Relaxed crystal structures

La3Al5O12 (Ia-3d), relaxed in r2SCAN:
{"group": "Ia-3d", "cell": {"a": 12.4}, "sites": [["La", "24c", 0.125, 0, 0.25], ["Al", "16a", 0, 0, 0], ["Al", "24d", 0.375, 0, 0.25], ["O", "96h", 0.0343, 0.0447, 0.6471]]}

Sc3Al5O12 (Ia-3d), relaxed in r2SCAN:
{"group": "Ia-3d", "cell": {"a": 11.671}, "sites": [["Sc", "24c", 0.125, 0, 0.25], ["Al", "16a", 0, 0, 0], ["Al", "24d", 0.375, 0, 0.25], ["O", "96h", 0.0273, 0.0547, 0.6508]]}

Y3Ga5O12 (Ia-3d), relaxed in r2SCAN:
{"group": "Ia-3d", "cell": {"a": 12.282}, "sites": [["Y", "24c", 0.125, 0, 0.25], ["Ga", "16a", 0, 0, 0], ["Ga", "24d", 0.375, 0, 0.25], ["O", "96h", 0.0276, 0.0552, 0.6499]]}

Y3Al5O12 (Ia-3d), relaxed in r2SCAN:
{"group": "Ia-3d", "cell": {"a": 12.01}, "sites": [["Y", "24c", 0.125, 0, 0.25], ["Al", "16a", 0, 0, 0], ["Al", "24d", 0.375, 0, 0.25], ["O", "96h", 0.0307, 0.0504, 0.6489]]}

La3In5O12 (Ia-3d), relaxed in r2SCAN:
{"group": "Ia-3d", "cell": {"a": 13.37}, "sites": [["La", "24c", 0.125, 0, 0.25], ["In", "16a", 0, 0, 0], ["In", "24d", 0.375, 0, 0.25], ["O", "96h", 0.0242, 0.0587, 0.6503]]}

La3Ga5O12 (Ia-3d), relaxed in PBEsol:
{"group": "Ia-3d", "cell": {"a": 12.624}, "sites": [["La", "24c", 0.125, 0, 0.25], ["Ga", "16a", 0, 0, 0], ["Ga", "24d", 0.375, 0, 0.25], ["O", "96h", 0.0308, 0.0511, 0.648]]}

Y3Ga5O12 (Ia-3d), relaxed in PBEsol:
{"group": "Ia-3d", "cell": {"a": 12.26}, "sites": [["Y", "24c", 0.125, 0, 0.25], ["Ga", "16a", 0, 0, 0], ["Ga", "24d", 0.375, 0, 0.25], ["O", "96h", 0.027, 0.0561, 0.6501]]}
